Relaxed structures: Fm-3m NaBr(100) on I-42d CuAlTe2(110)

6 cells of NaBr(100) on 2 of CuAlTe2(110), with [011] along [1-10]; the film is strained by +2.2% and −4.3% in the plane and +0.6% along its normal. The learned potential PET-MAD placed the film on the substrate, for up to three pairs of terminations. DFT then relaxed up to 6 Å on each side of the interface, with the rest of the substrate held and the rest of the film rigid, and the same atoms of each slab alone.

The interface (18 Al, 42 Br, 18 Cu, 42 Na and 36 Te atoms), relaxed in r2SCAN+rVV10:
156
Lattice="4.9333 6.9338 0 -9.7455 6.9338 0 0 0 51.84" pbc="T T F"
Te -0.092 2.566 6.692
Te -2.498 9.5 6.692
Te -4.996 6.087 7.034
Te 2.344 6.087 7.034
Cu -0.404 0.307 7.734
Cu -2.81 7.241 7.734
Al 1.873 3.648 7.825
Al -0.533 10.582 7.825
Cu -0.842 3.397 8.986
Cu -3.248 10.33 8.986
Te -3.499 2.682 9.223
Te -1.187 5.999 9.207
Al -6.095 7.007 9.198
Al 1.245 7.007 9.198
Te -5.905 9.616 9.223
Te -3.593 12.933 9.207
Te 0.058 2.599 11.286
Cu -4.847 3.472 11.268
Al -2.417 6.899 11.329
Te -2.348 9.533 11.286
Cu -7.253 10.406 11.268
Al -4.823 13.833 11.329
Te -4.896 6.05 11.357
Te 2.444 6.05 11.357
Al -1.203 3.467 13.445
Cu -6.076 6.934 13.445
Cu 1.264 6.934 13.445
Te -6.083 9.503 13.407
Te 1.257 9.503 13.407
Al -3.609 10.401 13.445
Te -8.505 6.098 13.483
Te -1.166 6.098 13.483
Te -4.836 6.098 15.535
Te 2.504 6.098 15.535
Cu 0 0 15.572
Te -0.007 2.569 15.61
Al -4.873 3.467 15.572
Al 2.467 3.467 15.572
Cu -2.406 6.934 15.572
Te -2.413 9.503 15.61
Te -3.633 2.631 17.738
Cu -1.203 3.467 17.7
Te -1.21 6.036 17.662
Al -6.076 6.934 17.7
Al 1.264 6.934 17.7
Te -6.039 9.565 17.738
Cu -3.609 10.401 17.7
Te -3.616 12.97 17.662
Te 0.01 2.631 19.791
Cu 2.424 3.49 19.791
Al -2.392 6.923 19.838
Al 4.926 6.936 19.812
Te -2.361 9.56 19.78
Te -4.866 6.014 19.861
Te 2.455 6.049 19.874
Cu 0.084 10.369 19.879
Cu -6.048 6.952 21.926
Te -6.142 9.509 21.87
Al -3.683 10.413 21.894
Al -1.203 3.442 21.986
Te -8.487 6.108 21.956
Te -1.068 6.072 21.966
Te 1.258 9.466 22.008
Cu 1.398 6.892 22.061
Cu -2.786 7.046 23.479
Cu 4.505 7.093 23.528
Al -5.066 3.67 23.937
Al 2.426 3.542 24.006
Te -2.512 9.508 24.045
Te -5.023 6.202 24.132
Te -0.05 2.59 24.197
Te 2.361 6.098 24.304
Br -6.085 9.473 25.922
Br 0.405 10.039 26.375
Na -1.739 3.926 27.026
Na 0.632 7.153 26.972
Na -2.685 9.709 27.135
Na 3.741 5.258 27.176
Na -5.159 6.111 27.165
Br -2.319 6.828 27.279
Na -8.566 8.496 27.273
Br -3.09 12.557 27.291
Br 0.956 4.433 27.616
Br 3.35 8.034 27.585
Br -5.171 6.221 30.139
Br -2.711 9.683 30.137
Na -2.273 6.775 30.204
Na -3.122 12.583 30.223
Br -1.98 3.917 30.294
Br 0.526 7.416 30.29
Br -8.364 8.52 30.3
Br -5.936 11.949 30.279
Na 0.902 4.506 30.381
Na 3.399 7.953 30.362
Na -5.564 9.113 30.412
Na 0.166 10.244 30.371
Na -1.924 3.906 33.252
Br 0.933 4.484 33.252
Na -5.173 6.217 33.252
Br -2.315 6.795 33.252
Na 0.542 7.373 33.252
Br 3.4 7.951 33.252
Na -8.421 8.529 33.252
Br -5.564 9.107 33.252
Na -2.706 9.684 33.252
Br 0.152 10.262 33.252
Na -5.954 11.996 33.252
Br -3.097 12.573 33.252
Br -1.924 3.906 36.214
Na 0.933 4.484 36.214
Br -5.173 6.217 36.214
Na -2.315 6.795 36.214
Br 0.542 7.373 36.214
Na 3.4 7.951 36.214
Br -8.421 8.529 36.214
Na -5.564 9.107 36.214
Br -2.706 9.684 36.214
Na 0.152 10.262 36.214
Br -5.954 11.996 36.214
Na -3.097 12.573 36.214
Na -1.924 3.906 39.175
Br 0.933 4.484 39.175
Na -5.173 6.217 39.175
Br -2.315 6.795 39.175
Na 0.542 7.373 39.175
Br 3.4 7.951 39.175
Na -8.421 8.529 39.175
Br -5.564 9.107 39.175
Na -2.706 9.684 39.175
Br 0.152 10.262 39.175
Na -5.954 11.996 39.175
Br -3.097 12.573 39.175
Br -1.921 3.906 42.118
Br -5.17 6.218 42.118
Br 0.545 7.373 42.118
Br -8.418 8.529 42.118
Br -2.703 9.685 42.118
Br -5.951 11.996 42.118
Na 0.944 4.489 42.157
Na -2.305 6.801 42.157
Na 3.41 7.956 42.157
Na -5.553 9.112 42.157
Na 0.162 10.268 42.157
Na -3.087 12.579 42.157
Na -1.92 3.908 45.025
Na -5.169 6.219 45.025
Na 0.546 7.375 45.025
Na -8.417 8.53 45.025
Na -2.702 9.686 45.025
Na -5.95 11.997 45.025
Br 0.937 4.484 45.161
Br -2.312 6.795 45.161
Br 3.403 7.951 45.161
Br -5.56 9.106 45.161
Br 0.155 10.262 45.161
Br -3.094 12.573 45.161

The strained slab of Fm-3m NaBr(100) alone (42 Br and 42 Na atoms), relaxed in r2SCAN+rVV10:
84
Lattice="4.9333 6.9338 0 -9.7455 6.9338 0 0 0 32" pbc="T T F"
Br 0.939 4.481 7.067
Br -2.311 6.793 7.055
Br 3.401 7.949 7.064
Br -5.56 9.106 7.068
Br 0.152 10.261 7.059
Br -3.094 12.572 7.06
Na -1.922 3.909 7.196
Na -5.169 6.218 7.192
Na 0.542 7.373 7.196
Na -8.42 8.523 7.206
Na -2.704 9.683 7.193
Na -5.948 11.996 7.203
Na -2.314 6.794 10.048
Na 3.401 7.951 10.048
Na 0.152 10.262 10.046
Na -3.093 12.571 10.049
Br -1.925 3.905 10.095
Na 0.934 4.484 10.052
Br -5.171 6.215 10.092
Br 0.542 7.373 10.095
Br -8.42 8.526 10.098
Na -5.561 9.105 10.056
Br -2.704 9.682 10.092
Br -5.952 11.994 10.098
Na -1.926 3.905 13.036
Br 0.932 4.483 13.036
Na -5.174 6.216 13.036
Br -2.317 6.794 13.036
Na 0.541 7.372 13.036
Br 3.398 7.95 13.036
Na -8.423 8.528 13.036
Br -5.565 9.105 13.036
Na -2.708 9.683 13.036
Br 0.15 10.261 13.036
Na -5.956 11.995 13.036
Br -3.099 12.572 13.036
Br -1.926 3.905 15.997
Na 0.932 4.483 15.997
Br -5.174 6.216 15.997
Na -2.317 6.794 15.997
Br 0.541 7.372 15.997
Na 3.398 7.95 15.997
Br -8.423 8.528 15.997
Na -5.565 9.105 15.997
Br -2.708 9.683 15.997
Na 0.15 10.261 15.997
Br -5.956 11.995 15.997
Na -3.099 12.572 15.997
Na -1.926 3.905 18.959
Br 0.932 4.483 18.959
Na -5.174 6.216 18.959
Br -2.317 6.794 18.959
Na 0.541 7.372 18.959
Br 3.398 7.95 18.959
Na -8.423 8.528 18.959
Br -5.565 9.105 18.959
Na -2.708 9.683 18.959
Br 0.15 10.261 18.959
Na -5.956 11.995 18.959
Br -3.099 12.572 18.959
Br -1.923 3.905 21.902
Na 0.942 4.488 21.94
Br -5.171 6.217 21.902
Na -2.307 6.8 21.94
Br 0.544 7.372 21.902
Na 3.409 7.955 21.94
Br -8.42 8.528 21.902
Na -5.555 9.111 21.94
Br -2.705 9.684 21.902
Na 0.16 10.266 21.94
Br -5.953 11.995 21.902
Na -3.088 12.578 21.94
Na -1.922 3.906 24.808
Na -5.17 6.218 24.808
Na 0.545 7.373 24.808
Na -8.419 8.529 24.808
Na -2.704 9.685 24.808
Na -5.952 11.996 24.808
Br 0.935 4.483 24.945
Br -2.314 6.794 24.945
Br 3.401 7.949 24.945
Br -5.562 9.105 24.945
Br 0.153 10.261 24.945
Br -3.095 12.572 24.945
